Relaxed structures: Ca(111) on LaScO3(100) (orthorhombic perovskite structure)

The metal film is strained to fit the substrate, and the learned potential PET-MAD placed it. DFT then relaxed the substrate's upper half and the film's two nearest planes, with the rest of the film rigid.

The strained film alone (44 Ca atoms), relaxed in r2SCAN+rVV10:
44
Lattice="-8.0714 5.6646 0 -8.0714 -11.3291 0 0 0 33.2215" pbc="T T F"
Ca -13.982 -6.005 18.043
Ca -5.164 -1.314 18.032
Ca -8.098 -8.579 18.083
Ca -10.294 -5.504 18.116
Ca -6.621 -4.956 18.078
Ca -12.496 -2.392 18.077
Ca -8.828 -1.889 18.104
Ca -1.519 -0.879 18.134
Ca -11.018 1.212 18.077
Ca -7.353 1.725 18.073
Ca -3.681 2.27 18.071
Ca -12.361 -4.518 21.248
Ca -5.015 -3.466 21.236
Ca -7.954 -10.694 21.27
Ca -10.157 -7.612 21.277
Ca -6.492 -7.08 21.255
Ca -8.692 -4.004 21.269
Ca -10.898 -0.908 21.266
Ca -7.223 -0.4 21.264
Ca -3.56 0.126 21.268
Ca -9.411 2.681 21.277
Ca -5.754 3.207 21.258
Ca -10.025 -9.746 24.503
Ca -12.227 -6.656 24.503
Ca -8.558 -6.141 24.503
Ca -4.889 -5.626 24.503
Ca -14.428 -3.566 24.503
Ca -10.759 -3.051 24.503
Ca -7.09 -2.536 24.503
Ca -3.422 -2.021 24.503
Ca -9.292 0.554 24.503
Ca -5.623 1.069 24.503
Ca -7.824 4.158 24.503
Ca -8.313 -8.372 27.707
Ca -14.183 -5.798 27.707
Ca -10.515 -5.283 27.707
Ca -6.846 -4.768 27.707
Ca -3.177 -4.253 27.707
Ca -12.716 -2.193 27.707
Ca -9.047 -1.678 27.707
Ca -5.378 -1.163 27.707
Ca -1.709 -0.648 27.707
Ca -7.58 1.927 27.707
Ca -3.911 2.442 27.707

The substrate's slab alone (24 La, 72 O and 24 Sc atoms), relaxed in r2SCAN+rVV10:
120
Lattice="-8.0714 5.6646 0 -8.0714 -11.3291 0 0 0 33.2215" pbc="T T F"
O -7.952 -10.438 5.5
O -12.227 -4.773 5.501
O -7.952 -4.773 5.5
O -4.155 -4.773 5.501
O -7.952 0.891 5.5
O -4.155 0.891 5.501
O -6.054 -7.992 6.114
O -6.054 -2.327 6.114
O -6.054 3.338 6.114
La -10.09 -5.555 6.211
La -10.09 0.109 6.211
La -2.018 0.109 6.211
Sc -7.97 -8.661 6.434
Sc -12.209 -2.997 6.433
Sc -7.97 -2.997 6.434
Sc -4.138 -2.997 6.433
Sc -7.97 2.668 6.434
Sc -4.138 2.668 6.433
O -10.089 -8.872 6.499
La -14.126 -5.694 6.536
La -6.055 -5.694 6.536
O -10.089 -3.208 6.499
La -6.055 -0.03 6.536
O -10.089 2.457 6.499
O -11.725 -6.863 7.526
O -8.454 -6.863 7.526
O -11.725 -1.199 7.526
O -8.454 -1.199 7.526
O -3.653 -1.199 7.526
O -8.454 4.466 7.526
O -7.659 -9.612 8.153
O -12.518 -3.946 8.154
O -7.659 -3.947 8.153
O -4.447 -3.946 8.154
O -7.659 1.717 8.153
O -4.447 1.719 8.154
La -10.09 -8.396 8.971
La -10.09 -2.731 8.971
La -2.019 -2.731 8.971
O -14.125 -6.23 9.076
O -6.054 -6.23 9.076
O -6.054 -0.566 9.076
Sc -12.13 -5.694 9.233
Sc -8.049 -5.694 9.234
Sc -4.059 -5.694 9.233
Sc -8.049 -0.029 9.234
Sc -4.059 -0.029 9.233
Sc -8.049 5.635 9.234
O -10.089 -5.135 9.326
O -10.089 0.529 9.326
O -2.018 0.529 9.326
La -14.125 -2.891 9.602
La -6.054 -2.891 9.602
La -6.054 2.773 9.602
O -11.69 -7.339 10.446
O -8.489 -7.339 10.446
O -11.69 -1.675 10.446
O -8.489 -1.675 10.446
O -3.618 -1.675 10.446
O -8.489 3.99 10.446
O -7.654 -10.172 10.974
O -12.525 -4.507 10.974
O -7.654 -4.507 10.974
O -4.453 -4.507 10.974
O -7.654 1.158 10.974
O -4.453 1.158 10.974
La -10.09 -5.723 11.819
La -10.09 -0.059 11.819
La -2.019 -0.059 11.819
O -6.054 -7.968 12.096
O -6.054 -2.303 12.096
O -6.054 3.361 12.096
Sc -8.095 -8.526 12.186
Sc -12.085 -2.862 12.186
Sc -8.095 -2.862 12.186
Sc -4.013 -2.862 12.186
Sc -8.095 2.803 12.186
Sc -4.014 2.803 12.186
O -10.09 -9.062 12.344
O -10.09 -3.398 12.344
O -10.09 2.267 12.344
La -14.125 -5.563 12.449
La -6.053 -5.563 12.449
La -6.053 0.101 12.449
O -11.697 -6.778 13.266
O -8.485 -6.78 13.267
O -11.697 -1.114 13.266
O -8.485 -1.116 13.267
O -3.626 -1.114 13.266
O -8.485 4.549 13.267
O -7.69 -9.697 13.892
O -12.49 -4.032 13.892
O -7.69 -4.032 13.892
O -4.419 -4.032 13.892
O -7.69 1.632 13.892
O -4.419 1.633 13.892
La -10.089 -8.527 14.883
O -14.126 -6.039 14.921
O -6.054 -6.039 14.921
La -10.089 -2.862 14.883
O -6.054 -0.375 14.921
La -10.089 2.802 14.883
Sc -12.006 -5.83 14.987
Sc -8.174 -5.83 14.986
Sc -12.006 -0.165 14.987
Sc -8.174 -0.165 14.986
Sc -3.935 -0.165 14.987
Sc -8.174 5.5 14.986
La -6.054 -8.388 15.206
La -6.054 -2.723 15.206
La -6.054 2.941 15.206
O -10.09 -5.16 15.306
O -10.09 0.505 15.306
O -2.018 0.505 15.306
O -11.988 -7.606 15.918
O -8.191 -7.606 15.919
O -11.988 -1.942 15.918
O -8.191 -1.942 15.919
O -3.917 -1.942 15.918
O -8.191 3.723 15.919

The strained film alone (44 Ca atoms), relaxed in r2SCAN+rVV10:
44
Lattice="-8.0714 5.6646 0 -8.0714 -11.3291 0 0 0 33.2215" pbc="T T F"
Ca -8.155 -8.999 18.022
Ca -14.025 -6.424 18.022
Ca -10.356 -5.909 18.022
Ca -6.688 -5.394 18.022
Ca -12.558 -2.819 18.022
Ca -8.889 -2.304 18.022
Ca -5.22 -1.789 18.022
Ca -1.551 -1.274 18.022
Ca -11.09 0.785 18.022
Ca -7.421 1.3 18.022
Ca -3.752 1.815 18.022
Ca -8.023 -11.109 21.204
Ca -10.224 -8.019 21.204
Ca -6.555 -7.504 21.204
Ca -12.425 -4.929 21.204
Ca -8.756 -4.414 21.204
Ca -5.088 -3.899 21.204
Ca -10.958 -1.324 21.204
Ca -7.289 -0.81 21.204
Ca -3.62 -0.295 21.204
Ca -9.49 2.28 21.204
Ca -5.821 2.795 21.204
Ca -12.251 -7.091 24.443
Ca -8.582 -6.576 24.443
Ca -4.913 -6.061 24.443
Ca -14.452 -4.001 24.443
Ca -10.783 -3.486 24.443
Ca -7.115 -2.971 24.443
Ca -3.446 -2.456 24.443
Ca -9.316 0.119 24.443
Ca -5.647 0.634 24.443
Ca -1.978 1.149 24.443
Ca -7.848 3.724 24.443
Ca -8.338 -8.807 27.646
Ca -14.208 -6.232 27.646
Ca -10.539 -5.717 27.646
Ca -6.87 -5.202 27.646
Ca -12.74 -2.628 27.646
Ca -9.071 -2.113 27.646
Ca -5.402 -1.598 27.646
Ca -1.734 -1.083 27.646
Ca -11.273 0.977 27.646
Ca -7.604 1.492 27.646
Ca -3.935 2.007 27.646
